Relaxed surfaces of N2F2SrCa3 (R-3m)

Miller indices refer to the conventional cell with roughly a = 7.2 Å, c = 17.6 Å. A slab's termination, or an adsorbate's site, needn't be the most stable one. Unless it was free, the lattice is the bulk crystal's, which may come from another functional.

A (01-12) slab (18 Ca, 12 F, 12 N and 6 Sr atoms), relaxed in r2SCAN with the first 16 atoms held:
48
Lattice="7.1734 0 0 0 7.2194 0 0 0 28.4007" pbc="T T F"
Ca 1.902 1.606 12.788
Ca 1.902 5.613 12.788
N 0.092 0 12.941
N 3.679 0 12.941
F 0.092 3.61 12.941
F 3.679 3.61 12.941
Ca 5.456 1.606 13.093
Ca 5.456 5.613 13.093
Ca 7.073 0 15.358
Sr 3.736 0 15.461
F 1.909 1.805 15.485
N 5.495 1.805 15.485
Sr 0.081 3.61 15.509
F 1.909 5.415 15.485
N 5.495 5.415 15.485
Ca 3.918 3.61 15.612
F 3.271 0 7.774
Ca 5.474 2.081 7.856
N 0.024 3.61 7.905
Ca 5.474 5.139 7.856
Ca 1.945 2.051 8.031
Ca 1.945 5.169 8.031
N 3.731 3.61 8.076
F 6.428 0 8.32
Sr 3.655 0 10.379
N 1.873 1.793 10.401
Sr 0.137 3.61 10.417
Ca 3.495 3.61 10.41
N 1.873 5.427 10.401
Ca 0.275 0 10.524
F 5.402 1.909 10.494
F 5.402 5.31 10.494
F 0.272 0 17.945
Ca 5.513 1.986 17.901
Ca 5.513 5.234 17.901
N 0.124 3.61 18.043
N 3.72 3.61 17.992
F 3.847 0 18.092
Ca 1.905 1.994 18.08
Ca 1.905 5.226 18.08
F 5.648 1.588 20.34
Ca 3.442 3.61 20.341
F 5.648 5.631 20.34
Ca 0.408 0 20.396
N 1.946 1.768 20.384
N 1.946 5.451 20.384
Sr 0.209 3.61 20.561
Sr 3.632 0 20.672

A (11-20) slab (18 Ca, 12 F, 12 N and 6 Sr atoms), relaxed in r2SCAN with the first 24 atoms held:
48
Lattice="7.1734 0 0 -0.0923 10.1768 0 0 0 26.2291" pbc="T T F"
Ca 1.731 4.936 11.111
Ca 5.35 5.241 11.111
N 1.77 2.544 11.31
F 5.357 2.544 11.31
F 1.724 7.633 11.31
N 5.311 7.633 11.31
Ca 1.81 0.152 11.508
Ca 5.271 10.024 11.508
N 0 0 13.115
N 3.587 0 13.115
Ca 0.193 2.417 13.115
Sr 3.529 2.52 13.115
F -0.046 5.088 13.115
F 3.541 5.088 13.115
Sr 3.552 7.657 13.115
Ca 6.888 7.76 13.115
Ca 1.81 0.152 14.721
Ca 5.271 10.024 14.721
N 1.77 2.544 14.919
F 5.357 2.544 14.919
F 1.724 7.633 14.919
N 5.311 7.633 14.919
Ca 1.731 4.936 15.118
Ca 5.35 5.241 15.118
N 4.294 6.952 7.921
Ca 5.334 4.966 7.955
Ca 2.33 5.614 8.039
F 5.212 2.642 8.108
Sr 6.61 7.738 9.135
N 0.111 5.179 9.302
Sr 0.037 2.515 9.485
Ca 3.598 2.506 9.748
N 3.564 4.741 9.726
F 7.156 0.009 9.786
Ca 3.538 7.847 9.771
F 3.59 0.056 9.904
F 3.59 0.056 16.325
F 7.156 0.009 16.443
Ca 3.598 2.506 16.481
N 3.564 4.741 16.503
Ca 3.538 7.847 16.458
Sr 0.037 2.515 16.744
N 0.111 5.179 16.927
Sr 6.61 7.738 17.094
F 5.212 2.642 18.121
Ca 2.33 5.614 18.19
Ca 5.334 4.966 18.274
N 4.294 6.952 18.308

A (01-12) slab (24 Ca, 16 F, 16 N and 8 Sr atoms), relaxed in r2SCAN with the first 16 atoms held:
64
Lattice="7.1734 0 0 0 7.2194 0 0 0 33.4891" pbc="T T F"
Ca 7.073 0 15.358
Sr 3.736 0 15.461
F 1.909 1.805 15.485
N 5.495 1.805 15.485
Sr 0.081 3.61 15.509
F 1.909 5.415 15.485
N 5.495 5.415 15.485
Ca 3.918 3.61 15.612
Ca 5.535 2.003 17.877
Ca 5.535 5.216 17.877
F 0.138 0 18.029
F 3.725 0 18.029
N 0.138 3.61 18.029
N 3.725 3.61 18.029
Ca 1.915 2.003 18.182
Ca 1.915 5.216 18.182
F 3.236 0 7.773
Ca 5.468 2.086 7.866
N 0.019 3.61 7.918
Ca 5.468 5.133 7.866
Ca 1.943 2.052 8.047
Ca 1.943 5.167 8.047
N 3.73 3.61 8.093
F 6.36 0 8.384
Sr 3.66 0 10.382
N 1.872 1.792 10.413
Sr 0.141 3.61 10.436
Ca 3.491 3.61 10.43
N 1.872 5.427 10.413
Ca 0.286 0 10.546
F 5.388 1.937 10.547
F 5.388 5.283 10.547
Ca 1.912 1.603 12.815
Ca 1.912 5.616 12.815
N 3.686 0 12.929
N 0.09 0 12.956
F 0.116 3.61 12.963
F 3.612 3.61 12.988
Ca 5.461 1.612 13.084
Ca 5.461 5.607 13.084
Ca 3.539 3.61 20.445
Sr 3.699 0 20.585
N 1.951 1.812 20.558
F 5.54 1.798 20.56
Sr 0.192 3.61 20.562
N 1.951 5.408 20.558
F 5.54 5.422 20.56
Ca 0.375 0 20.656
Ca 1.961 1.621 22.975
F 3.92 3.61 23.011
Ca 1.961 5.599 22.975
N 0.172 0 23.055
N 3.748 0 23.119
Ca 5.529 1.611 23.15
F 0.323 3.61 23.175
Ca 5.529 5.608 23.15
Ca 7.07 0 25.41
F 2.103 2.02 25.413
F 2.103 5.199 25.413
N 5.576 1.841 25.455
Ca 4.037 3.61 25.465
N 5.576 5.379 25.455
Sr 3.836 0 25.636
Sr 0.088 3.61 25.748
